Relaxed structures: Zn0.3125Cd0.6875Se/Hg0.4375Zn0.5Mg0.0625Se0.8125Te0.1875 on InP(001)

Each layer is strained to the substrate's lattice, and an alloy is one quasirandom cell.

Bulk Hg0.4375Zn0.5Mg0.0625Se0.8125Te0.1875, strained in its (001) plane (7 Hg, 1 Mg, 13 Se, 3 Te and 8 Zn atoms), relaxed in r2SCAN+rVV10:
32
Lattice="8.3226 0 0 0 8.3226 0 0 0 12.127" pbc="T T T"
Hg 0.039 0.025 0.664
Zn 0.045 4.096 0.674
Zn 4.139 0.158 0.783
Zn 4.139 4.027 0.769
Se 6.279 4.1 1.993
Se 2.063 3.985 2.122
Se 6.155 0.071 2.153
Se 2.186 0.177 2.249
Hg 2.075 6.212 3.569
Hg 6.232 6.187 3.623
Zn 2.094 2.111 3.723
Hg 6.197 2.149 3.838
Se 0.155 2.153 5.189
Se 3.982 2.183 5.3
Se 0.012 6.252 5.28
Te 4.131 6.158 5.43
Mg 0.18 4.175 6.742
Hg 0.057 0.071 6.844
Zn 3.996 4.026 6.912
Hg 4.131 0.114 7.005
Te 6.213 3.963 8.254
Se 6.3 0.133 8.519
Se 2.102 4.128 8.463
Se 2.035 0.026 8.647
Zn 2.041 6.194 9.853
Hg 6.242 6.184 9.891
Zn 6.222 2.05 10.018
Zn 2.102 2.118 9.951
Se 0.017 2.201 11.267
Se 4.15 2.086 11.376
Se 0.133 6.1 11.39
Te 4.029 6.258 11.536

A superlattice of the two layers (15 Cd, 11 Hg, 1 Mg, 44 Se, 4 Te and 21 Zn atoms), relaxed in r2SCAN:
96
Lattice="8.3226 0 0 0 8.3226 0 0 0 36.4255" pbc="T T T"
Zn 8.31 0.025 0.649
Zn 4.182 0.151 0.723
Zn 8.301 4.147 0.66
Cd 4.183 4.018 0.805
Se 2.069 0.034 2.006
Se 6.259 0.145 2.1
Se 1.933 4.159 2.134
Se 6.387 4.041 2.23
Cd 2.066 6.298 3.645
Cd 6.25 6.289 3.644
Cd 2.033 2.057 3.695
Zn 6.279 2.056 3.674
Se 4.264 2.091 5.115
Se 8.203 2.068 5.194
Se 0.008 6.248 5.28
Se 4.146 6.25 5.256
Cd 0.006 0.027 6.84
Cd 4.134 0.06 6.812
Cd 0.011 4.128 6.846
Cd 4.138 4.121 6.824
Se 6.231 0.015 8.394
Se 6.23 4.171 8.426
Se 2.065 0.119 8.48
Se 2.077 4.046 8.515
Zn 2.046 2.059 9.989
Cd 6.273 2.076 10.014
Cd 2.039 6.261 9.993
Cd 6.271 6.273 10.001
Se 4.046 1.972 11.425
Se 0.105 2.09 11.547
Se 4.163 6.384 11.555
Se 8.305 6.252 11.675
Cd 4.164 4.137 12.908
Zn 8.313 0.047 12.973
Zn 4.152 0.059 12.966
Zn 0 4.134 12.976
Se 2.079 0.016 14.303
Se 6.228 0.138 14.361
Se 6.325 4.074 14.419
Se 1.993 4.187 14.374
Cd 2.108 2.082 15.931
Zn 6.23 2.103 15.878
Cd 2.095 6.283 15.949
Cd 6.243 6.279 15.898
Se 8.208 2.18 17.335
Se 4.289 2.092 17.424
Se 0 6.154 17.521
Se 4.173 6.275 17.576
Zn 4.191 4.14 18.847
Zn 4.194 0.07 18.871
Hg 8.277 0.074 18.947
Zn 0.005 4.098 18.855
Se 2.092 4.009 20.213
Se 6.259 4.118 20.194
Se 2.219 0.166 20.347
Se 6.092 0.05 20.405
Hg 2.083 6.217 21.707
Zn 2.108 2.116 21.821
Hg 6.244 6.163 21.866
Hg 6.148 2.17 22.043
Se 0.163 2.139 23.317
Se 3.942 2.182 23.489
Se 0.049 6.238 23.469
Te 4.105 6.153 23.62
Mg 0.209 4.141 24.902
Hg 0.07 0.074 25.019
Zn 4.007 4.023 25.11
Hg 4.14 0.107 25.201
Te 6.233 3.95 26.436
Se 2.107 4.112 26.646
Se 6.309 0.129 26.714
Se 2.035 0.007 26.843
Zn 2.105 2.109 28.131
Zn 2.042 6.165 28.056
Hg 6.219 6.169 28.082
Zn 6.216 2.047 28.231
Se 0.028 2.208 29.459
Se 4.135 2.077 29.597
Se 0.127 6.057 29.574
Te 4.019 6.239 29.754
Hg 0.091 0.002 30.917
Zn 0.076 4.078 31.034
Zn 4.094 0.145 31.148
Zn 4.131 4.014 31.136
Se 6.299 4.08 32.34
Se 6.191 0.046 32.395
Se 2.057 3.974 32.538
Se 2.135 0.142 32.624
Hg 6.31 6.204 33.911
Hg 2.027 6.19 34.036
Zn 2.049 2.076 34.133
Hg 6.305 2.068 34.113
Se 4.063 2.004 35.559
Se 0.116 2.091 35.681
Te 4.22 6.311 35.709
Se 8.277 6.238 35.76
